Relaxed surfaces of CaPd6In6 (Immm)

Miller indices refer to the conventional cell with roughly a = 5.6 Å, b = 9.2 Å, c = 9.9 Å. A slab's termination, or an adsorbate's site, needn't be the most stable one. Unless it was free, the lattice is the bulk crystal's, which may come from another functional.

A (110) slab (2 Ca, 12 In and 12 Pd atoms), relaxed in RPBE with the first 12 atoms held:
26
Lattice="7.3755 0 0 0.6845 7.3437 0 0 0 23.513" pbc="T T F"
Pd 2.513 2.29 9.848
Ca 0 0 11.12
Pd 3.688 0 11.12
In 5.094 2.504 11.12
Pd 0.342 3.672 11.12
In 2.966 4.84 11.12
Pd 5.547 5.054 12.392
In 1.966 1.791 12.769
In 5.073 0.281 13.562
Pd 6.599 2.653 13.562
In 0.751 5.025 13.562
Pd 3.254 6.325 13.562
In 3.914 3.566 7.825
Pd 7.921 7.217 8.128
In 7.331 2.525 8.513
In 3.195 7.065 8.513
Pd 4.886 1.117 8.758
Pd 1.565 4.761 8.758
In 6.065 5.526 9.32
In 4.169 3.799 14.604
Pd 0.341 0.31 14.809
Pd 5.3 1.574 15.927
Pd 2.059 5.131 15.927
In 2.826 0.341 16.105
In 0.602 2.782 16.105
Ca 6.644 6.053 16.502

A (110) slab (2 Ca, 12 In and 12 Pd atoms), relaxed in RPBE with the first 13 atoms held:
26
Lattice="7.3755 0 0 0.6845 7.3437 0 0 0 23.513" pbc="T T F"
Ca 6.644 6.053 5.761
In 2.826 0.341 6.158
In 0.602 2.782 6.158
Pd 5.3 1.574 6.336
Pd 2.059 5.131 6.336
Pd 0.341 0.31 7.454
In 4.169 3.799 7.659
In 5.073 0.281 8.701
Pd 6.599 2.653 8.701
In 0.751 5.025 8.701
Pd 3.254 6.325 8.701
In 1.966 1.791 9.494
Pd 5.547 5.054 9.87
In 5.079 2.522 11.066
Pd 7.685 3.703 11.148
In 2.983 4.823 11.066
Pd 4.4 7.308 11.148
Ca 8.05 7.334 11.294
Pd 2.463 2.244 12.302
In 6.045 5.508 13.012
Pd 4.891 1.121 13.454
Pd 1.57 4.765 13.454
In 7.328 2.525 13.748
In 3.194 7.062 13.748
Pd 7.916 7.212 14.201
In 3.873 3.529 14.37

A (110) slab with O added as an adsorbate (2 Ca, 12 In, 1 O and 12 Pd atoms), relaxed in RPBE with the first 13 atoms held:
27
Lattice="7.3755 0 0 0.6845 7.3437 0 0 0 23.513" pbc="T T F"
In 3.914 3.566 6.575
Pd 7.921 7.217 6.878
In 7.331 2.525 7.263
In 3.195 7.065 7.263
Pd 4.886 1.117 7.508
Pd 1.565 4.761 7.508
In 6.065 5.526 8.07
Pd 2.513 2.29 8.598
Ca 0 0 9.87
Pd 3.688 0 9.87
In 5.094 2.504 9.87
Pd 0.342 3.672 9.87
In 2.966 4.84 9.87
Pd 5.519 5.028 11.013
In 2.035 1.854 11.561
In 5.02 0.13 12.345
Pd 6.567 2.594 12.254
In 0.595 4.987 12.345
Pd 3.192 6.298 12.254
Pd 0.277 0.252 13.186
In 4.269 3.89 13.327
Pd 5.189 1.589 14.565
Pd 2.064 5.019 14.566
In 2.862 0.17 14.992
In 0.434 2.836 14.993
Ca 7.634 6.955 15.969
O 1.156 1.053 16.061

A (110) slab with O added as an adsorbate (2 Ca, 12 In, 1 O and 12 Pd atoms), relaxed in RPBE with the first 13 atoms held:
27
Lattice="7.3755 0 0 0.6845 7.3437 0 0 0 23.513" pbc="T T F"
In 3.914 3.566 6.575
Pd 7.921 7.217 6.878
In 7.331 2.525 7.263
In 3.195 7.065 7.263
Pd 4.886 1.117 7.508
Pd 1.565 4.761 7.508
In 6.065 5.526 8.07
Pd 2.513 2.29 8.598
Ca 0 0 9.87
Pd 3.688 0 9.87
In 5.094 2.504 9.87
Pd 0.342 3.672 9.87
In 2.966 4.84 9.87
Pd 5.544 5.042 10.997
In 2.035 1.824 11.566
Pd 6.593 2.532 12.214
In 0.637 5.008 12.324
Pd 3.24 6.306 12.272
In 5.074 0.169 12.357
In 4.279 3.837 13.281
Pd 0.34 0.25 13.52
Pd 5.326 1.657 14.627
Pd 2.075 4.977 14.589
In 0.553 2.741 14.77
In 2.635 0.128 14.964
Ca 6.764 6.193 15.628
O 4.427 0.101 16.018

A (110) slab (2 Ca, 12 In and 12 Pd atoms), relaxed in RPBE with the first 13 atoms held:
26
Lattice="7.3755 0 0 0.6845 7.3437 0 0 0 23.513" pbc="T T F"
In 3.914 3.566 6.575
Pd 7.921 7.217 6.878
In 7.331 2.525 7.263
In 3.195 7.065 7.263
Pd 4.886 1.117 7.508
Pd 1.565 4.761 7.508
In 6.065 5.526 8.07
Pd 2.513 2.29 8.598
Ca 0 0 9.87
Pd 3.688 0 9.87
In 5.094 2.504 9.87
Pd 0.342 3.672 9.87
In 2.966 4.84 9.87
Pd 5.526 5.035 11.032
In 2.013 1.834 11.581
Pd 6.588 2.541 12.211
Pd 3.141 6.324 12.211
In 5.043 0.171 12.342
In 0.638 5.005 12.342
In 4.256 3.878 13.368
Pd 0.328 0.299 13.578
Pd 5.27 1.567 14.648
Pd 2.051 5.102 14.649
In 2.819 0.275 14.832
In 0.534 2.783 14.834
Ca 6.724 6.127 15.382

A (110) slab with CO added as an adsorbate (1 C, 2 Ca, 12 In, 1 O and 12 Pd atoms), relaxed in RPBE with the first 13 atoms held:
28
Lattice="7.3755 0 0 0.6845 7.3437 0 0 0 23.513" pbc="T T F"
In 3.914 3.566 6.575
Pd 7.921 7.217 6.878
In 7.331 2.525 7.263
In 3.195 7.065 7.263
Pd 4.886 1.117 7.508
Pd 1.565 4.761 7.508
In 6.065 5.526 8.07
Pd 2.513 2.29 8.598
Ca 0 0 9.87
Pd 3.688 0 9.87
In 5.094 2.504 9.87
Pd 0.342 3.672 9.87
In 2.966 4.84 9.87
Pd 5.542 5.064 11.012
In 2.027 1.852 11.542
Pd 6.551 2.57 12.244
Pd 3.159 6.318 12.174
In 0.634 5.011 12.323
In 5.031 0.221 12.414
In 4.257 3.87 13.315
Pd 0.311 0.274 13.489
Pd 2.081 5.106 14.604
In 0.694 2.747 14.747
In 2.816 0.226 14.757
Pd 5.372 1.638 14.87
Ca 6.764 6.079 15.369
C 5.272 2.212 16.702
O 5.125 2.513 17.817

A (110) slab with CO added as an adsorbate (1 C, 2 Ca, 12 In, 1 O and 12 Pd atoms), relaxed in RPBE with the first 13 atoms held:
28
Lattice="7.3755 0 0 0.6845 7.3437 0 0 0 23.513" pbc="T T F"
In 3.914 3.566 6.575
Pd 7.921 7.217 6.878
In 7.331 2.525 7.263
In 3.195 7.065 7.263
Pd 4.886 1.117 7.508
Pd 1.565 4.761 7.508
In 6.065 5.526 8.07
Pd 2.513 2.29 8.598
Ca 0 0 9.87
Pd 3.688 0 9.87
In 5.094 2.504 9.87
Pd 0.342 3.672 9.87
In 2.966 4.84 9.87
Pd 5.558 5.048 11.009
In 2.012 1.853 11.537
Pd 6.594 2.555 12.183
Pd 3.138 6.325 12.226
In 5.042 0.15 12.337
In 0.673 5.001 12.445
In 4.194 3.838 13.218
Pd 0.252 0.267 13.557
Pd 5.26 1.596 14.597
In 2.743 0.558 14.705
In 0.454 2.822 14.787
Pd 2.194 5.198 14.868
Ca 6.591 6.139 15.459
C 3.467 5.173 16.297
O 4.465 5.177 16.935

A (110) slab with CO added as an adsorbate (1 C, 2 Ca, 12 In, 1 O and 12 Pd atoms), relaxed in RPBE with the first 13 atoms held:
28
Lattice="7.3755 0 0 0.6845 7.3437 0 0 0 23.513" pbc="T T F"
In 3.914 3.566 6.575
Pd 7.921 7.217 6.878
In 7.331 2.525 7.263
In 3.195 7.065 7.263
Pd 4.886 1.117 7.508
Pd 1.565 4.761 7.508
In 6.065 5.526 8.07
Pd 2.513 2.29 8.598
Ca 0 0 9.87
Pd 3.688 0 9.87
In 5.094 2.504 9.87
Pd 0.342 3.672 9.87
In 2.966 4.84 9.87
Pd 5.554 5.049 11.002
In 2.04 1.843 11.534
Pd 6.585 2.561 12.172
In 5.056 0.167 12.327
Pd 3.181 6.275 12.261
In 0.673 4.997 12.405
In 4.287 3.9 13.334
Pd 0.307 0.279 13.479
Pd 5.304 1.618 14.605
In 2.828 0.449 14.737
In 0.546 2.761 14.727
Pd 2.094 5.206 14.832
Ca 6.663 6.22 15.459
C 1.776 5.513 16.705
O 0.996 5.824 17.546

A (010) slab (2 Ca, 12 In and 12 Pd atoms), relaxed in RPBE with the first 12 atoms held:
26
Lattice="5.7442 0 0 0 9.9347 0 0 0 22.7824" pbc="T T F"
Ca 0 0 10.638
In 2.872 1.759 10.638
In 0 3.388 10.638
In 0 6.547 10.638
In 2.872 8.176 10.638
In 2.872 4.967 12.144
Pd 2.872 0 12.858
Pd 1.436 2.484 12.955
Pd 4.308 2.484 12.955
Pd 1.436 7.451 12.955
Pd 4.308 7.451 12.955
Pd 0 4.967 13.053
In 0 0 7.465
In 2.872 4.967 8.197
Pd 1.409 2.419 8.444
Pd 4.336 2.419 8.444
Pd 0 4.967 8.406
Pd 1.409 7.516 8.444
Pd 4.336 7.516 8.444
Pd 2.872 0 8.505
In 0 0 13.887
Ca 2.872 4.967 15.339
In 2.872 1.554 15.376
In 0 3.165 15.362
In 0 6.77 15.362
In 2.872 8.381 15.376

A (010) slab (2 Ca, 12 In and 12 Pd atoms), relaxed in RPBE with the first 13 atoms held:
26
Lattice="5.7442 0 0 0 9.9347 0 0 0 22.7824" pbc="T T F"
In 0 0 6.215
In 2.872 4.967 6.947
Pd 1.409 2.419 7.194
Pd 4.336 2.419 7.194
Pd 0 4.967 7.156
Pd 1.409 7.516 7.194
Pd 4.336 7.516 7.194
Pd 2.872 0 7.255
Ca 0 0 9.388
In 2.872 1.759 9.388
In 0 3.388 9.388
In 0 6.547 9.388
In 2.872 8.176 9.388
In 2.872 4.967 11.212
Pd 2.872 0 11.562
Pd 1.426 2.451 11.657
Pd 4.318 2.451 11.657
Pd 0 4.967 11.732
Pd 1.426 7.484 11.657
Pd 4.318 7.484 11.657
In 0 0 12.617
In 2.872 1.565 14.093
In 0 3.197 14.07
In 0 6.737 14.07
In 2.872 8.369 14.093
Ca 2.872 4.967 14.443

A (010) slab (2 Ca, 12 In and 12 Pd atoms), relaxed in RPBE with the first 13 atoms held:
26
Lattice="5.7442 0 0 0 9.9347 0 0 0 22.7824" pbc="T T F"
In 2.872 1.554 6.157
In 0 3.165 6.17
Ca 2.872 4.967 6.193
In 0 6.77 6.17
In 2.872 8.381 6.157
In 0 0 7.646
Pd 0 4.967 8.479
Pd 1.436 2.484 8.577
Pd 4.308 2.484 8.577
Pd 1.436 7.451 8.577
Pd 4.308 7.451 8.577
Pd 2.872 0 8.675
In 2.872 4.967 9.388
In 2.872 1.77 10.845
In 0 3.394 10.849
In 0 6.541 10.849
In 2.872 8.165 10.845
Ca 0 0 10.96
Pd 2.872 0 12.973
Pd 1.406 2.41 13.043
Pd 4.338 2.41 13.043
Pd 1.406 7.525 13.043
Pd 4.338 7.525 13.043
Pd 0 4.967 13.087
In 2.872 4.967 13.291
In 0 0 14.099

A (010) slab with O added as an adsorbate (4 Ca, 24 In, 1 O and 24 Pd atoms), relaxed in RPBE with the first 26 atoms held:
53
Lattice="5.7442 9.9347 0 -5.7442 9.9347 0 0 0 22.7824" pbc="T T F"
In 0 0 6.215
In 0 9.935 6.215
In -2.872 4.967 6.947
In 2.872 4.967 6.947
Pd 0 4.967 7.156
Pd -4.336 7.516 7.194
Pd -1.409 7.516 7.194
Pd 1.409 7.516 7.194
Pd 4.336 7.516 7.194
Pd -4.336 12.354 7.194
Pd -1.409 12.354 7.194
Pd 1.409 12.354 7.194
Pd 4.336 12.354 7.194
Pd 0 14.902 7.156
Pd -2.872 9.935 7.255
Pd 2.872 9.935 7.255
Ca 0 0 9.388
In 0 3.388 9.388
In 0 6.547 9.388
In -2.872 8.176 9.388
In 2.872 8.176 9.388
Ca 0 9.935 9.388
In -2.872 11.693 9.388
In 2.872 11.693 9.388
In 0 13.322 9.388
In 0 16.482 9.388
In -2.865 4.967 11.533
In 2.866 4.967 11.534
Pd -2.878 9.934 11.58
Pd 2.866 9.936 11.58
Pd -1.424 2.461 11.651
Pd 1.426 2.466 11.651
Pd -0.001 4.967 11.664
Pd -4.305 7.452 11.654
Pd -1.424 7.473 11.651
Pd 1.426 7.469 11.651
Pd 4.309 7.462 11.654
Pd -1.435 12.407 11.654
Pd 1.439 12.418 11.654
Pd -0.006 14.902 11.729
In -0.001 0.117 12.568
In -0.001 9.818 12.568
In -0.002 3.363 14.094
In -0.002 6.572 14.094
In -2.773 8.357 14.117
In 2.771 8.358 14.116
In -2.973 11.512 14.116
In 2.971 11.512 14.117
In -0.001 12.637 14.097
In -0.001 17.167 14.097
Ca -2.172 14.902 14.87
Ca 2.165 14.902 14.869
O -0.004 14.902 15.097

A (010) slab with O added as an adsorbate (4 Ca, 24 In, 1 O and 24 Pd atoms), relaxed in RPBE with the first 26 atoms held:
53
Lattice="5.7442 9.9347 0 -5.7442 9.9347 0 0 0 22.7824" pbc="T T F"
In 0 0 6.215
In 0 9.935 6.215
In -2.872 4.967 6.947
In 2.872 4.967 6.947
Pd 0 4.967 7.156
Pd -4.336 7.516 7.194
Pd -1.409 7.516 7.194
Pd 1.409 7.516 7.194
Pd 4.336 7.516 7.194
Pd -4.336 12.354 7.194
Pd -1.409 12.354 7.194
Pd 1.409 12.354 7.194
Pd 4.336 12.354 7.194
Pd 0 14.902 7.156
Pd -2.872 9.935 7.255
Pd 2.872 9.935 7.255
Ca 0 0 9.388
In 0 3.388 9.388
In 0 6.547 9.388
In -2.872 8.176 9.388
In 2.872 8.176 9.388
Ca 0 9.935 9.388
In -2.872 11.693 9.388
In 2.872 11.693 9.388
In 0 13.322 9.388
In 0 16.482 9.388
In -2.875 4.974 11.537
In 2.875 4.974 11.537
Pd -1.438 7.431 11.637
Pd 1.438 7.431 11.637
Pd -2.834 9.931 11.569
Pd 2.834 9.931 11.569
Pd -1.43 12.424 11.642
Pd 1.43 12.424 11.642
Pd -4.318 7.489 11.652
Pd 4.318 7.489 11.652
Pd -4.311 12.403 11.668
Pd 4.311 12.403 11.668
Pd 0 14.919 11.664
Pd 0 4.954 11.769
In 0 10.12 12.59
In 0 19.755 12.55
In 0 7.484 14.1
In -3 8.371 14.112
In 3 8.371 14.112
In -2.737 11.51 14.104
In 2.737 11.51 14.104
In 0 13.314 14.102
In 0 16.505 14.081
In 0 2.498 14.173
Ca -2.002 4.962 14.835
Ca 2.002 4.962 14.835
O 0 4.414 15.308

A (010) slab with O added as an adsorbate (4 Ca, 24 In, 1 O and 24 Pd atoms), relaxed in RPBE with the first 26 atoms held:
53
Lattice="5.7442 9.9347 0 -5.7442 9.9347 0 0 0 22.7824" pbc="T T F"
In 0 0 6.215
In 0 9.935 6.215
In -2.872 4.967 6.947
In 2.872 4.967 6.947
Pd 0 4.967 7.156
Pd -4.336 7.516 7.194
Pd -1.409 7.516 7.194
Pd 1.409 7.516 7.194
Pd 4.336 7.516 7.194
Pd -4.336 12.354 7.194
Pd -1.409 12.354 7.194
Pd 1.409 12.354 7.194
Pd 4.336 12.354 7.194
Pd 0 14.902 7.156
Pd -2.872 9.935 7.255
Pd 2.872 9.935 7.255
Ca 0 0 9.388
In 0 3.388 9.388
In 0 6.547 9.388
In -2.872 8.176 9.388
In 2.872 8.176 9.388
Ca 0 9.935 9.388
In -2.872 11.693 9.388
In 2.872 11.693 9.388
In 0 13.322 9.388
In 0 16.482 9.388
In -2.862 4.964 11.136
In -2.857 14.904 11.524
Pd -2.902 9.94 11.564
Pd 2.73 9.923 11.563
Pd -1.391 12.34 11.633
Pd -4.285 12.43 11.638
Pd -0.049 4.959 11.707
Pd -4.261 7.424 11.665
Pd 1.444 7.432 11.652
Pd 4.346 7.546 11.655
Pd -1.359 7.578 11.667
Pd 4.35 12.289 11.668
Pd 1.461 12.453 11.672
Pd -0.022 14.906 11.718
In -5.663 9.951 12.601
In -0.009 9.959 12.614
In 0.003 3.191 14.052
In -0.142 6.62 14.06
In -2.937 8.412 14.118
In 2.999 8.437 14.085
In 2.846 11.522 14.106
In -2.873 11.553 14.115
In -0.063 13.148 14.067
In -0.011 16.663 14.051
Ca 2.792 14.87 14.345
Ca 2.845 5.066 14.981
O 1.757 6.885 15.062

A (010) slab (4 Ca, 24 In and 24 Pd atoms), relaxed in RPBE with the first 26 atoms held:
52
Lattice="5.7442 9.9347 0 -5.7442 9.9347 0 0 0 22.7824" pbc="T T F"
In 0 0 6.215
In 0 9.935 6.215
In -2.872 4.967 6.947
In 2.872 4.967 6.947
Pd 0 4.967 7.156
Pd -4.336 7.516 7.194
Pd -1.409 7.516 7.194
Pd 1.409 7.516 7.194
Pd 4.336 7.516 7.194
Pd -4.336 12.354 7.194
Pd -1.409 12.354 7.194
Pd 1.409 12.354 7.194
Pd 4.336 12.354 7.194
Pd 0 14.902 7.156
Pd -2.872 9.935 7.255
Pd 2.872 9.935 7.255
Ca 0 0 9.388
In 0 3.388 9.388
In 0 6.547 9.388
In -2.872 8.176 9.388
In 2.872 8.176 9.388
Ca 0 9.935 9.388
In -2.872 11.693 9.388
In 2.872 11.693 9.388
In 0 13.322 9.388
In 0 16.482 9.388
In -2.872 4.967 11.239
In 2.872 4.967 11.239
Pd -2.873 9.935 11.559
Pd 2.873 9.935 11.559
Pd 0 4.968 11.723
Pd -4.318 7.485 11.654
Pd -1.426 7.485 11.654
Pd 1.426 7.485 11.654
Pd 4.318 7.485 11.654
Pd -4.318 12.385 11.654
Pd -1.426 12.384 11.654
Pd 1.426 12.384 11.654
Pd 4.318 12.385 11.654
Pd 0 14.902 11.718
In 0 0.001 12.624
In 0 9.934 12.624
In 0 3.202 14.063
In 0 6.734 14.063
In -2.873 8.37 14.098
In 2.873 8.37 14.098
In -2.872 11.5 14.098
In 2.872 11.5 14.098
In 0 13.141 14.062
In 0 16.664 14.062
Ca -2.868 4.968 14.478
Ca 2.868 4.968 14.478

A (010) slab with CO added as an adsorbate (1 C, 4 Ca, 24 In, 1 O and 24 Pd atoms), relaxed in RPBE with the first 26 atoms held:
54
Lattice="5.7442 9.9347 0 -5.7442 9.9347 0 0 0 22.7824" pbc="T T F"
In 0 3.165 6.17
Ca -2.872 4.967 6.193
Ca 2.872 4.967 6.193
In 0 6.77 6.17
In -2.872 8.381 6.157
In 2.872 8.381 6.157
In -2.872 11.489 6.157
In 2.872 11.489 6.157
In 0 13.1 6.17
In 0 16.704 6.17
In 0 0 7.646
In 0 9.935 7.646
Pd 0 4.967 8.479
Pd 0 14.902 8.479
Pd -1.436 2.484 8.577
Pd 1.436 2.484 8.577
Pd -4.308 7.451 8.577
Pd -1.436 7.451 8.577
Pd 1.436 7.451 8.577
Pd 4.308 7.451 8.577
Pd -1.436 12.418 8.577
Pd 1.436 12.418 8.577
Pd -2.872 9.935 8.675
Pd 2.872 9.935 8.675
In -2.872 4.967 9.388
In 2.872 4.967 9.388
In 0.031 3.383 10.848
In -0.03 6.535 10.836
In 2.869 8.148 10.835
In 2.871 11.735 10.839
In -0.035 13.315 10.848
In 0.023 16.468 10.836
In -2.876 8.227 10.861
Ca 0.04 9.923 10.889
Ca 5.697 9.923 10.887
In -2.875 11.692 10.874
Pd -1.387 2.414 13.031
Pd 1.401 7.505 13.035
Pd 4.33 7.502 13.035
Pd -4.348 7.559 13.039
Pd -1.409 7.564 13.04
Pd 2.867 9.938 12.967
Pd 1.382 12.349 13.032
Pd -0.017 4.972 13.071
Pd -0.004 14.904 13.07
In -2.881 4.991 13.234
Pd -2.884 9.974 13.211
Pd -4.315 12.403 13.217
Pd -1.433 12.389 13.222
In 2.864 5.06 13.286
In 0.158 9.878 14.047
In 5.579 9.877 14.043
C -2.877 11.618 14.545
O -2.884 11.625 15.734

A (010) slab with CO added as an adsorbate (1 C, 4 Ca, 24 In, 1 O and 24 Pd atoms), relaxed in RPBE with the first 26 atoms held:
54
Lattice="5.7442 9.9347 0 -5.7442 9.9347 0 0 0 22.7824" pbc="T T F"
In 0 3.165 6.17
Ca -2.872 4.967 6.193
Ca 2.872 4.967 6.193
In 0 6.77 6.17
In -2.872 8.381 6.157
In 2.872 8.381 6.157
In -2.872 11.489 6.157
In 2.872 11.489 6.157
In 0 13.1 6.17
In 0 16.704 6.17
In 0 0 7.646
In 0 9.935 7.646
Pd 0 4.967 8.479
Pd 0 14.902 8.479
Pd -1.436 2.484 8.577
Pd 1.436 2.484 8.577
Pd -4.308 7.451 8.577
Pd -1.436 7.451 8.577
Pd 1.436 7.451 8.577
Pd 4.308 7.451 8.577
Pd -1.436 12.418 8.577
Pd 1.436 12.418 8.577
Pd -2.872 9.935 8.675
Pd 2.872 9.935 8.675
In -2.872 4.967 9.388
In 2.872 4.967 9.388
In -2.869 8.171 10.843
In 2.869 8.171 10.843
In -2.874 11.699 10.843
In 2.874 11.699 10.843
In -0.001 13.317 10.838
In 0 16.49 10.838
Ca 0 0.039 10.92
In 0 3.44 10.884
In 0 6.493 10.884
Ca 0 9.896 10.919
Pd -4.337 7.526 13.041
Pd -1.412 7.534 13.043
Pd 1.41 7.536 13.043
Pd 4.335 7.525 13.041
Pd -2.867 9.935 12.988
Pd 2.868 9.936 12.988
Pd -4.334 12.329 13.043
Pd 1.406 12.349 13.041
Pd 4.331 12.332 13.043
Pd -1.409 12.351 13.042
Pd 0 14.905 13.064
In -2.829 14.904 13.172
In 2.828 14.904 13.173
Pd 0 4.965 13.346
In -0.002 9.953 14.045
In -0.002 19.853 14.046
C 0 4.954 15.283
O 0 4.944 16.44

A (010) slab (4 Ca, 24 In and 24 Pd atoms), relaxed in RPBE with the first 26 atoms held:
52
Lattice="5.7442 9.9347 0 -5.7442 9.9347 0 0 0 22.7824" pbc="T T F"
In 0 3.165 6.17
Ca -2.872 4.967 6.193
Ca 2.872 4.967 6.193
In 0 6.77 6.17
In -2.872 8.381 6.157
In 2.872 8.381 6.157
In -2.872 11.489 6.157
In 2.872 11.489 6.157
In 0 13.1 6.17
In 0 16.704 6.17
In 0 0 7.646
In 0 9.935 7.646
Pd 0 4.967 8.479
Pd 0 14.902 8.479
Pd -1.436 2.484 8.577
Pd 1.436 2.484 8.577
Pd -4.308 7.451 8.577
Pd -1.436 7.451 8.577
Pd 1.436 7.451 8.577
Pd 4.308 7.451 8.577
Pd -1.436 12.418 8.577
Pd 1.436 12.418 8.577
Pd -2.872 9.935 8.675
Pd 2.872 9.935 8.675
In -2.872 4.967 9.388
In 2.872 4.967 9.388
In -0.001 3.395 10.849
In -0.001 6.541 10.85
In -2.872 11.702 10.849
In 0.001 13.329 10.849
In 0.001 16.475 10.85
In -2.872 8.17 10.85
In 2.872 8.167 10.852
Ca 0.003 9.935 10.927
Ca 5.742 9.935 10.926
In 2.873 11.7 10.851
Pd -4.336 7.518 13.049
Pd -1.407 7.52 13.049
Pd 1.408 7.515 13.05
Pd 4.337 7.514 13.05
Pd -2.874 9.937 12.984
Pd 2.873 9.933 12.992
Pd 1.407 12.349 13.049
Pd 4.339 12.349 13.049
Pd -4.334 12.358 13.046
Pd -1.408 12.354 13.046
Pd -0.004 4.968 13.086
Pd 0.004 14.902 13.085
In -2.872 4.967 13.268
In 2.872 4.968 13.273
In -5.743 9.934 14.053
In 0 9.934 14.053

A (110) slab with H added as an adsorbate (2 Ca, 1 H, 12 In and 12 Pd atoms), relaxed in RPBE with the first 13 atoms held:
27
Lattice="7.3755 0 0 0.6845 7.3437 0 0 0 23.513" pbc="T T F"
Ca 6.644 6.053 5.761
In 2.826 0.341 6.158
In 0.602 2.782 6.158
Pd 5.3 1.574 6.336
Pd 2.059 5.131 6.336
Pd 0.341 0.31 7.454
In 4.169 3.799 7.659
In 5.073 0.281 8.701
Pd 6.599 2.653 8.701
In 0.751 5.025 8.701
Pd 3.254 6.325 8.701
In 1.966 1.791 9.494
Pd 5.547 5.054 9.87
Pd 3.729 0.005 11.107
In 5.126 2.551 11.078
In 3.001 4.848 11.094
Pd 7.722 3.769 11.187
Ca 7.982 7.264 11.293
Pd 2.526 2.284 12.302
In 6.051 5.466 13.157
Pd 5.01 1.054 13.412
Pd 1.647 4.706 13.597
In 3.238 7.109 13.645
In 7.408 2.453 13.72
In 3.963 3.421 14.421
Pd 7.979 7.143 14.351
H 1.206 5.616 15.012

A (110) slab with H added as an adsorbate (2 Ca, 1 H, 12 In and 12 Pd atoms), relaxed in RPBE with the first 13 atoms held:
27
Lattice="7.3755 0 0 0.6845 7.3437 0 0 0 23.513" pbc="T T F"
In 3.914 3.566 6.575
Pd 7.921 7.217 6.878
In 7.331 2.525 7.263
In 3.195 7.065 7.263
Pd 4.886 1.117 7.508
Pd 1.565 4.761 7.508
In 6.065 5.526 8.07
Pd 2.513 2.29 8.598
Ca 0 0 9.87
Pd 3.688 0 9.87
In 5.094 2.504 9.87
Pd 0.342 3.672 9.87
In 2.966 4.84 9.87
Pd 5.546 5.056 11.002
In 2.058 1.842 11.533
Pd 6.541 2.612 12.223
Pd 3.173 6.278 12.239
In 5.052 0.17 12.346
In 0.666 5.007 12.367
Pd 0.342 0.322 13.431
In 4.252 3.921 13.388
Pd 5.302 1.607 14.621
In 0.672 2.746 14.716
In 2.872 0.251 14.836
Pd 2.079 5.196 14.767
Ca 6.869 6.248 15.488
H 1.532 5.326 16.348

A (110) slab with S added as an adsorbate (2 Ca, 12 In, 12 Pd and 1 S atoms), relaxed in RPBE with the first 13 atoms held:
27
Lattice="7.3755 0 0 0.6845 7.3437 0 0 0 23.513" pbc="T T F"
In 3.914 3.566 6.575
Pd 7.921 7.217 6.878
In 7.331 2.525 7.263
In 3.195 7.065 7.263
Pd 4.886 1.117 7.508
Pd 1.565 4.761 7.508
In 6.065 5.526 8.07
Pd 2.513 2.29 8.598
Ca 0 0 9.87
Pd 3.688 0 9.87
In 5.094 2.504 9.87
Pd 0.342 3.672 9.87
In 2.966 4.84 9.87
Pd 5.545 5.052 11.049
In 2.005 1.827 11.57
Pd 6.616 2.459 12.182
Pd 3.062 6.359 12.182
In 4.988 0.163 12.412
In 0.625 4.951 12.412
In 4.095 3.731 13.04
Pd 0.17 0.155 13.649
Pd 5.148 1.654 14.708
Pd 2.125 4.972 14.708
In 2.696 0.233 14.8
In 0.483 2.663 14.8
Ca 6.442 5.869 15.404
S 4.404 4.013 15.642

A (110) slab with S added as an adsorbate (2 Ca, 12 In, 12 Pd and 1 S atoms), relaxed in RPBE with the first 13 atoms held:
27
Lattice="7.3755 0 0 0.6845 7.3437 0 0 0 23.513" pbc="T T F"
In 3.914 3.566 6.575
Pd 7.921 7.217 6.878
In 7.331 2.525 7.263
In 3.195 7.065 7.263
Pd 4.886 1.117 7.508
Pd 1.565 4.761 7.508
In 6.065 5.526 8.07
Pd 2.513 2.29 8.598
Ca 0 0 9.87
Pd 3.688 0 9.87
In 5.094 2.504 9.87
Pd 0.342 3.672 9.87
In 2.966 4.84 9.87
Pd 5.546 5.048 10.981
In 2.029 1.841 11.553
Pd 6.566 2.549 12.219
In 0.638 5.011 12.314
Pd 3.246 6.319 12.268
In 5.062 0.177 12.383
In 4.305 3.858 13.305
Pd 0.33 0.265 13.491
Pd 2.088 4.994 14.571
Pd 5.361 1.656 14.694
In 0.585 2.741 14.763
In 2.646 0.15 14.899
Ca 6.869 6.156 15.572
S 4.397 0.526 16.631

A (010) slab with H added as an adsorbate (4 Ca, 1 H, 24 In and 24 Pd atoms), relaxed in RPBE with the first 26 atoms held:
53
Lattice="5.7442 9.9347 0 -5.7442 9.9347 0 0 0 22.7824" pbc="T T F"
In 0 3.165 6.17
Ca -2.872 4.967 6.193
Ca 2.872 4.967 6.193
In 0 6.77 6.17
In -2.872 8.381 6.157
In 2.872 8.381 6.157
In -2.872 11.489 6.157
In 2.872 11.489 6.157
In 0 13.1 6.17
In 0 16.704 6.17
In 0 0 7.646
In 0 9.935 7.646
Pd 0 4.967 8.479
Pd 0 14.902 8.479
Pd -1.436 2.484 8.577
Pd 1.436 2.484 8.577
Pd -4.308 7.451 8.577
Pd -1.436 7.451 8.577
Pd 1.436 7.451 8.577
Pd 4.308 7.451 8.577
Pd -1.436 12.418 8.577
Pd 1.436 12.418 8.577
Pd -2.872 9.935 8.675
Pd 2.872 9.935 8.675
In -2.872 4.967 9.388
In 2.872 4.967 9.388
In -0.001 3.392 10.846
In -0.002 6.537 10.843
In -2.869 11.699 10.845
In 2.865 11.703 10.843
In -0.002 13.338 10.848
Ca -0.005 0.023 10.92
In -2.891 8.159 10.855
In 2.887 8.153 10.854
Ca 0.003 9.926 10.896
In -0.001 16.477 10.854
Pd -1.412 7.507 13.039
Pd 1.406 7.5 13.042
Pd -2.869 9.927 12.982
Pd 2.851 9.925 12.974
Pd -4.337 12.342 13.047
Pd -1.404 12.348 13.039
Pd 4.333 12.331 13.044
Pd 1.408 12.36 13.042
Pd -0.01 4.96 13.083
Pd -4.331 7.516 13.126
Pd 4.319 7.512 13.128
Pd -0.01 14.891 13.148
In -2.859 4.945 13.295
In 2.846 4.94 13.292
H -0.007 16.557 13.891
In -0.01 9.927 14.025
In -0.001 0.032 14.066
